Relaxed structures from a DFT study of P on W's site at the top of the slip by 1/2[11-1] on (112) in W (Im-3m)

They can include metastable forms and reference structures, such as a clean host or a free molecule. Learned potentials proposed many of the starting structures, and made any amorphous part.

A guest at one site (PW101), relaxed in r2SCAN with the slip held:
102
Lattice="0 -8.9631 0 8.2331 4.4815 0 0.6495 -2.2408 22.1807" pbc="T T T"
W 0.916 -6.722 0.554
W 3.658 -6.723 0.555
W 0.915 -2.241 0.553
W 3.658 -2.241 0.555
W 6.404 -2.241 0.553
W 6.405 2.241 0.554
W 1.829 -4.481 1.853
W 4.575 -4.482 1.852
W 7.318 -4.482 1.853
W 1.829 -0.001 1.852
W 4.574 0 1.851
W 7.318 0 1.852
W 2.746 -6.722 3.149
W 2.746 -2.242 3.148
W 5.488 -2.239 3.149
W 8.233 -2.24 3.147
W 5.488 2.24 3.149
W 8.232 2.239 3.148
W 0.918 -8.963 4.443
W 3.658 -4.481 4.445
W 6.404 -4.482 4.449
W 3.657 0 4.442
W 6.404 0 4.449
W 0.915 -4.482 4.452
W 1.831 -6.719 5.747
W 4.573 -6.726 5.741
W 1.83 -2.244 5.746
W 4.573 -2.236 5.74
W 7.319 -2.237 5.736
W 7.318 2.237 5.737
W 2.755 -4.481 7.034
W 5.489 -4.481 7.024
W 8.224 -4.481 7.004
W 5.486 -0.001 7.023
W 8.24 0 7.039
W 2.739 -0.001 7.061
W 0.925 -6.733 8.319
W 3.657 -6.711 8.339
W 3.654 -2.254 8.336
W 0.922 -2.229 8.32
W 6.398 -2.242 8.319
W 6.399 2.243 8.319
P 1.717 -8.963 9.38
W 1.893 -4.483 9.631
W 4.641 -4.481 9.625
W 7.395 -4.479 9.599
W 4.554 -0.001 9.581
W 7.244 -0.001 9.604
W 1.55 -6.846 11.013
W 1.549 -2.12 11.012
W 4.329 -6.693 11.114
W 4.335 -2.269 11.113
W 7.044 -2.258 11.095
W 7.046 2.259 11.095
W 2.486 -8.964 12.305
W 8.003 0 12.348
W 2.47 -4.482 12.351
W 5.22 -4.481 12.408
W 7.942 -4.482 12.427
W 5.22 0 12.355
W 0.655 -6.725 13.652
W 3.387 -6.726 13.668
W 6.139 -6.732 13.684
W 0.656 -2.238 13.652
W 3.388 -2.237 13.668
W 6.138 -2.231 13.685
W 1.564 -8.963 14.947
W 1.567 -4.481 14.943
W 4.3 0 14.939
W 7.061 0.001 14.944
W 4.305 -4.482 14.957
W 7.054 -4.482 14.971
W 2.478 -6.721 16.243
W 2.478 -2.242 16.243
W 5.223 -6.725 16.25
W 5.223 -2.238 16.25
W 7.97 -2.238 16.252
W 7.97 2.238 16.252
W 0.652 -8.963 17.545
W 3.394 -8.962 17.545
W 0.65 -4.482 17.543
W 3.393 -4.481 17.546
W 6.138 0 17.543
W 6.137 -4.482 17.551
W 1.564 -6.723 18.843
W 4.308 -6.723 18.843
W 7.054 -6.722 18.844
W 1.564 -2.24 18.843
W 4.308 -2.24 18.843
W 7.054 -2.241 18.844
W 2.479 -8.963 20.14
W 2.479 -4.482 20.14
W 5.223 -4.482 20.14
W 7.968 -4.482 20.141
W 5.225 0.001 20.139
W 7.968 0.001 20.139
W 0.65 -6.722 21.438
W 3.394 -6.722 21.438
W 6.138 -6.722 21.438
W 0.651 -2.241 21.437
W 3.394 -2.24 21.437
W 6.137 -2.241 21.438

A guest at one site (PW101), relaxed in r2SCAN with the slip held:
102
Lattice="0 -8.9631 0 8.2331 4.4815 0 0.6495 -2.2408 22.1807" pbc="T T T"
W 0.916 -6.723 0.557
W 3.66 -6.722 0.553
W 0.913 -2.241 0.555
W 3.659 -2.241 0.554
W 6.403 -2.241 0.554
W 6.404 2.242 0.556
W 7.319 -4.482 1.849
W 7.32 0.001 1.849
W 1.829 -4.482 1.851
W 4.573 -4.483 1.85
W 1.829 0 1.851
W 4.573 0.001 1.851
W 2.742 -6.722 3.15
W 2.741 -2.241 3.143
W 8.233 -2.241 3.145
W 5.49 2.241 3.147
W 8.233 2.241 3.149
W 5.494 -2.241 3.152
W 0.913 -8.963 4.449
W 0.912 -4.483 4.449
W 3.661 -4.48 4.432
W 6.403 -4.483 4.437
W 3.662 -0.001 4.432
W 6.404 0.002 4.437
W 1.834 -6.723 5.746
W 4.58 -6.722 5.732
W 1.835 -2.241 5.731
W 4.562 -2.24 5.732
W 7.313 -2.242 5.743
W 7.32 2.241 5.738
W 2.748 -4.479 7.007
W 5.486 -4.474 7.011
W 8.231 -4.456 7.026
W 2.748 -0.003 7.005
W 5.487 -0.007 7.011
W 8.231 -0.025 7.026
P 1.062 -6.72 8.256
W 3.652 -6.723 8.305
W 0.878 -2.24 8.306
W 3.645 -2.243 8.324
W 6.341 -2.24 8.319
W 6.376 2.24 8.305
W 1.841 -8.957 9.562
W 1.834 -4.489 9.563
W 4.576 -4.487 9.604
W 7.309 -4.452 9.586
W 4.575 0.004 9.603
W 7.309 -0.027 9.586
W 1.555 -6.721 11.01
W 4.283 -6.725 11.1
W 1.598 -2.242 11.076
W 4.329 -2.24 11.1
W 7.014 -2.238 11.14
W 7.073 2.239 11.064
W 2.472 -8.959 12.36
W 2.476 -4.486 12.36
W 5.224 -4.491 12.386
W 7.973 -4.483 12.377
W 5.223 0.009 12.387
W 7.973 0.002 12.379
W 0.653 -6.722 13.661
W 3.382 -6.722 13.661
W 6.141 -6.722 13.67
W 0.654 -2.242 13.67
W 3.394 -2.241 13.676
W 6.139 -2.241 13.685
W 1.564 -8.962 14.955
W 1.564 -4.483 14.956
W 4.307 -4.482 14.958
W 7.055 -4.483 14.96
W 4.306 0.001 14.957
W 7.055 0.001 14.962
W 2.478 -6.721 16.249
W 5.223 -6.722 16.249
W 2.479 -2.241 16.249
W 5.223 -2.242 16.255
W 7.968 -2.241 16.254
W 7.969 2.24 16.252
W 0.65 -8.963 17.549
W 0.65 -4.481 17.55
W 3.394 -8.963 17.55
W 3.393 -4.482 17.551
W 6.139 -4.482 17.551
W 6.138 0.001 17.55
W 1.565 -6.722 18.844
W 4.308 -6.722 18.845
W 7.052 -6.722 18.845
W 1.564 -2.241 18.845
W 4.309 -2.241 18.845
W 7.054 -2.241 18.846
W 2.479 -8.963 20.141
W 2.479 -4.481 20.142
W 5.223 -4.482 20.143
W 7.969 -4.481 20.143
W 5.223 0 20.143
W 7.968 0 20.142
W 0.649 -6.722 21.439
W 3.393 -6.722 21.438
W 6.14 -6.722 21.437
W 0.65 -2.241 21.438
W 3.394 -2.241 21.438
W 6.138 -2.241 21.437

A guest at one site (PW101), relaxed in r2SCAN with the slip held:
102
Lattice="0 -8.9631 0 8.2331 4.4815 0 0.6495 -2.2408 22.1807" pbc="T T T"
W 0.916 -6.721 0.554
W 3.661 -6.723 0.558
W 0.916 -2.241 0.554
W 3.66 -2.241 0.557
W 6.401 -2.239 0.556
W 6.402 2.239 0.556
W 4.573 -4.482 1.848
W 1.828 0 1.844
W 1.83 -4.481 1.852
W 7.323 -4.482 1.858
W 4.57 0 1.861
W 7.319 0 1.855
W 2.744 -6.723 3.149
W 2.744 -2.24 3.148
W 5.492 -2.244 3.14
W 8.23 -2.24 3.137
W 5.492 2.243 3.14
W 8.23 2.241 3.137
W 0.914 -8.964 4.445
W 0.919 -4.481 4.444
W 3.667 -4.482 4.436
W 6.392 -4.481 4.442
W 3.658 0 4.44
W 6.404 0 4.441
W 1.824 -6.716 5.726
W 4.574 -6.724 5.735
W 1.827 -2.246 5.727
W 4.573 -2.24 5.734
W 7.323 -2.243 5.729
W 7.322 2.243 5.729
W 2.747 -4.481 7.016
W 5.501 -4.48 7.009
W 8.233 -4.481 6.998
P 2.744 -0.001 6.976
W 5.485 0 7.007
W 8.222 0 7.002
W 0.915 -6.707 8.291
W 3.665 -6.724 8.303
W 0.91 -2.257 8.292
W 3.667 -2.239 8.305
W 6.399 -2.23 8.307
W 6.399 2.23 8.308
W 1.846 -8.962 9.521
W 1.804 -4.483 9.599
W 4.596 -4.482 9.576
W 7.344 -4.478 9.586
W 4.546 -0.001 9.598
W 7.308 -0.001 9.587
W 1.563 -6.746 11.08
W 4.31 -6.709 11.09
W 4.31 -2.256 11.092
W 7.05 -2.254 11.099
W 1.572 -2.219 11.078
W 7.047 2.257 11.097
W 2.48 -8.964 12.352
W 2.474 -4.482 12.381
W 5.22 -4.482 12.386
W 7.964 -4.482 12.387
W 5.224 0.001 12.355
W 7.979 0 12.37
W 0.649 -6.725 13.677
W 3.393 -6.726 13.675
W 6.138 -6.725 13.681
W 0.65 -2.239 13.675
W 3.395 -2.236 13.675
W 6.137 -2.239 13.68
W 1.565 -8.963 14.96
W 1.566 -4.481 14.959
W 4.309 -4.482 14.963
W 7.053 -4.483 14.963
W 4.306 0 14.959
W 7.052 0.001 14.956
W 2.478 -6.722 16.255
W 5.223 -6.723 16.255
W 2.478 -2.242 16.255
W 5.224 -2.24 16.256
W 7.968 -2.24 16.257
W 7.969 2.24 16.257
W 3.394 -8.962 17.55
W 0.65 -8.963 17.551
W 0.649 -4.482 17.55
W 3.394 -4.482 17.552
W 6.138 -4.482 17.553
W 6.139 0 17.551
W 1.565 -6.723 18.848
W 4.308 -6.723 18.848
W 7.053 -6.722 18.848
W 1.565 -2.24 18.848
W 4.308 -2.24 18.846
W 7.052 -2.241 18.849
W 2.479 -8.964 20.145
W 2.479 -4.481 20.144
W 5.223 -4.482 20.143
W 7.968 -4.482 20.145
W 5.223 0.001 20.143
W 7.969 0.001 20.144
W 0.649 -6.722 21.441
W 3.393 -6.722 21.441
W 6.139 -6.722 21.441
W 0.648 -2.241 21.441
W 3.396 -2.241 21.443
W 6.138 -2.241 21.44

A guest at one site (PW101), relaxed in r2SCAN with the slip held:
102
Lattice="0 -8.9631 0 8.2331 4.4815 0 0.6495 -2.2408 22.1807" pbc="T T T"
W 3.652 -6.723 0.547
W 0.914 -2.241 0.547
W 3.674 -2.241 0.547
W 6.41 -2.24 0.548
W 6.388 2.241 0.548
P 0.917 -6.722 0.565
W 1.834 -4.479 1.833
W 4.568 -4.485 1.838
W 7.319 -4.48 1.837
W 1.835 -0.004 1.833
W 4.568 0.004 1.839
W 7.319 0 1.837
W 2.744 -6.722 3.128
W 2.739 -2.24 3.12
W 5.487 -2.241 3.123
W 8.235 -2.24 3.119
W 5.501 2.241 3.125
W 8.226 2.24 3.13
W 0.915 -8.962 4.413
W 0.916 -4.482 4.414
W 3.66 -4.481 4.424
W 6.401 -4.484 4.423
W 3.66 0 4.425
W 6.401 0.002 4.423
W 1.831 -6.723 5.719
W 4.569 -6.722 5.706
W 1.829 -2.241 5.711
W 4.574 -2.24 5.708
W 7.321 -2.241 5.702
W 7.319 2.241 5.717
W 2.744 -4.481 6.996
W 5.49 -4.479 6.994
W 8.233 -4.48 6.993
W 2.744 -0.001 6.997
W 5.49 -0.002 6.995
W 8.233 -0.002 6.993
W 0.913 -6.722 8.29
W 3.663 -6.722 8.294
W 0.915 -2.241 8.295
W 3.658 -2.241 8.297
W 6.403 -2.241 8.298
W 6.404 2.24 8.293
W 1.83 -8.961 9.584
W 1.83 -4.481 9.586
W 4.571 -4.482 9.587
W 7.318 -4.481 9.588
W 4.577 -0.002 9.588
W 7.319 0.001 9.588
W 1.561 -6.721 11.097
W 4.303 -6.722 11.096
W 1.568 -2.241 11.097
W 4.313 -2.243 11.096
W 7.051 -2.24 11.099
W 7.055 2.239 11.095
W 2.48 -8.963 12.386
W 2.479 -4.481 12.389
W 5.224 -4.483 12.388
W 7.968 -4.482 12.389
W 5.221 0 12.39
W 7.969 0.001 12.39
W 0.649 -6.723 13.69
W 3.393 -6.721 13.689
W 6.138 -6.722 13.688
W 0.649 -2.24 13.688
W 3.394 -2.242 13.689
W 6.138 -2.241 13.689
W 1.568 -8.963 14.973
W 1.562 -4.481 14.972
W 4.309 -4.481 14.973
W 7.052 -4.481 14.973
W 4.309 0 14.97
W 7.051 0 14.972
W 2.48 -6.723 16.27
W 5.222 -6.724 16.268
W 2.479 -2.24 16.269
W 5.222 -2.239 16.268
W 7.969 -2.24 16.265
W 7.969 2.241 16.265
W 0.648 -8.963 17.556
W 3.39 -8.963 17.572
W 0.65 -4.481 17.566
W 3.392 -4.482 17.559
W 6.143 -4.482 17.569
W 6.14 0 17.567
W 1.563 -6.723 18.862
W 4.311 -6.721 18.851
W 7.052 -6.723 18.85
W 1.563 -2.24 18.862
W 4.311 -2.242 18.851
W 7.052 -2.24 18.85
W 2.488 -4.482 20.145
W 7.966 -4.481 20.145
W 2.476 -8.963 20.157
W 5.212 -4.482 20.151
W 5.225 0 20.151
W 7.974 0 20.157
W 0.646 -6.722 21.444
W 3.393 -6.724 21.438
W 6.143 -6.718 21.437
W 0.646 -2.241 21.443
W 3.393 -2.24 21.438
W 6.143 -2.244 21.436

A guest at one site (PW101), relaxed in r2SCAN with the slip held:
102
Lattice="0 -8.9631 0 8.2331 4.4815 0 0.6495 -2.2408 22.1807" pbc="T T T"
W 0.919 -6.724 0.539
W 3.654 -6.718 0.545
W 0.919 -2.241 0.539
W 3.654 -2.245 0.546
W 6.404 -2.238 0.543
W 6.404 2.24 0.544
W 1.831 -4.482 1.836
W 4.587 -4.482 1.83
W 7.311 -4.482 1.836
W 1.824 0 1.825
W 4.571 0 1.83
W 7.32 0 1.825
W 2.745 -6.723 3.131
W 2.746 -2.24 3.131
W 5.486 -2.244 3.13
W 8.234 -2.24 3.12
W 5.486 2.243 3.13
W 8.235 2.241 3.12
W 0.915 -8.963 4.416
W 0.916 -4.481 4.425
W 3.654 -4.481 4.412
W 6.405 -4.482 4.422
W 3.658 0 4.415
W 6.408 0 4.409
W 1.829 -6.723 5.717
W 4.575 -6.724 5.714
W 1.829 -2.241 5.717
W 4.575 -2.239 5.714
W 7.318 -2.24 5.713
W 7.318 2.24 5.713
W 2.746 -4.482 6.995
W 5.488 -4.482 6.995
W 8.234 -4.482 6.996
W 2.746 0 6.997
W 5.489 0.001 6.998
W 8.229 0 6.995
W 0.915 -6.723 8.297
W 3.658 -6.722 8.3
W 0.916 -2.241 8.297
W 3.659 -2.242 8.298
W 6.404 -2.241 8.299
W 6.403 2.242 8.3
W 1.831 -8.965 9.588
W 1.827 -4.482 9.589
W 4.572 -4.48 9.59
W 7.319 -4.481 9.588
W 4.575 -0.001 9.587
W 7.319 0.001 9.591
W 1.563 -6.723 11.098
W 4.307 -6.721 11.101
W 1.563 -2.241 11.101
W 4.311 -2.243 11.099
W 7.056 -2.241 11.099
W 7.052 2.243 11.1
W 2.479 -8.965 12.389
W 2.479 -4.481 12.39
W 5.224 -4.481 12.39
W 7.967 -4.481 12.391
W 5.224 0 12.388
W 7.968 0 12.392
W 0.653 -6.722 13.694
W 3.394 -6.723 13.69
W 6.137 -6.723 13.692
W 0.648 -2.24 13.693
W 3.394 -2.24 13.694
W 6.137 -2.24 13.694
W 1.565 -8.963 14.975
W 1.565 -4.482 14.975
W 4.307 -4.484 14.974
W 7.054 -4.482 14.972
W 4.307 0.002 14.974
W 7.054 0 14.972
W 2.475 -6.722 16.279
W 5.225 -6.722 16.273
W 2.478 -2.241 16.266
W 5.229 -2.241 16.276
W 7.966 -2.241 16.263
W 7.968 2.241 16.273
W 0.648 -8.963 17.568
W 3.397 -8.965 17.558
W 0.649 -4.482 17.568
W 3.396 -4.479 17.558
W 6.137 -4.482 17.557
W 6.137 0 17.557
W 1.562 -6.723 18.864
W 4.311 -6.723 18.858
W 7.059 -6.722 18.863
W 1.572 -2.24 18.852
W 4.296 -2.241 18.858
W 7.052 -2.24 18.852
W 2.478 -8.962 20.145
W 2.478 -4.484 20.145
W 5.228 -4.477 20.143
W 7.964 -4.482 20.149
W 5.228 -0.004 20.143
W 7.963 0.001 20.149
P 0.649 -6.722 21.434
W 3.388 -6.723 21.433
W 6.123 -6.722 21.435
W 0.649 -2.241 21.434
W 3.409 -2.241 21.434
W 6.144 -2.24 21.436
